Relaxed structures from a DFT study of OH adsorbed on bare amorphous InGaZnO4

They can include metastable forms and reference structures, such as a clean host or a free molecule. Learned potentials proposed many of the starting structures, and made any amorphous part.

A slab (Ga12H7In12O52Zn12, net moment 1 μB), relaxed in r2SCAN+rVV10 with the first 49 atoms held:
95
Lattice="10.829 0 0 0.3179 10.7511 0 0 0 28" pbc="T T F"
H 6.159 1.301 5.038
H 9.985 6.903 5
O 6.706 1.677 5.732
H 1.831 8.44 5.737
O 10.09 6.826 5.95
H 6.772 5.285 6.134
O 8.868 9.608 6.05
O 2.513 8.651 6.381
H 3.297 10.146 6.561
Zn 3.717 7.121 6.902
Zn 6.086 3.032 7.03
O 6.423 4.947 6.963
O 2.601 5.678 7.016
In 7.698 0.346 7.124
Zn 0.766 6.134 7.088
Ga 9.493 8.29 7.071
O 3.888 10.652 7.162
O 5.386 7.717 7.442
O 4.489 2.702 8.114
O 0.259 7.92 8.051
O 1.716 3.176 8.243
Zn 1.709 9.127 8.236
Ga 4.83 9.322 8.173
O 7.258 2.042 8.269
In 2.622 1.39 8.402
H 9.552 5.044 8.396
O 10.501 5.272 8.447
O 8.415 7.617 8.45
O 6.345 10.305 8.376
In 3.377 4.463 8.578
In 6.727 6.307 8.645
O 9.246 10.389 8.787
O 0.994 0.127 8.881
O 3.435 8.629 9.243
In 5.629 1.426 9.6
O 8.09 4.944 9.619
O 4.987 5.459 9.582
Ga 10.218 0.599 9.681
O 9.913 2.411 9.734
Zn 8.079 2.971 9.749
In 10.23 7.105 9.838
In 7.68 9.351 9.783
In 0.573 3.853 9.89
O 3.678 0.929 10.12
O 2.184 5.177 10.183
Zn 4.381 7.154 10.381
O 6.287 7.765 10.385
O 6.467 2.804 10.964
Zn 2.419 8.977 10.968
O 0.612 8.447 10.927
O 6.56 0.063 11.011
O 10.432 5.527 11.191
O 8.829 8.281 11.179
Zn 5.7 4.551 11.289
O 1.494 2.441 11.406
Ga 8.694 5.003 11.425
O 9.957 0.293 11.496
Ga 2.941 1.285 11.806
O 3.242 7.328 11.938
Ga 10.206 9.255 12.041
Ga 7.11 7.522 12.131
In 2.371 5.397 12.227
O 7.146 5.671 12.159
O 9.012 3.413 12.294
O 2.918 10.246 12.295
In 10.62 2.003 12.611
O 4.26 4.564 12.598
In 6.468 1.157 12.702
O 4.393 1.67 12.881
O 5.785 8.412 13.276
Zn 3.885 8.467 13.399
O 8.359 7.831 13.56
O 10.749 9.647 13.741
Ga 4.715 3.271 13.834
O 1.216 4.676 13.782
O 6.554 2.896 13.94
Zn 1.8 10.368 13.89
O 1.405 1.466 13.952
Ga 8.3 3.381 14.042
O 7.578 10.644 14.255
O 9.395 1.932 14.368
Ga 7.079 8.916 14.535
O 2.43 8.761 14.667
O 8.88 4.958 14.806
Zn 9.123 0.11 14.882
Ga 10.778 5.093 15.119
Ga 8.604 6.807 15.114
In 1.932 3.047 15.177
Zn 0.53 8.475 15.276
O 3.879 3.291 15.405
O 10.441 6.851 15.519
O 7.398 7.85 15.985
O 0.481 3.85 16.306
O 10.412 9.904 16.268
H 10.008 9.725 17.119
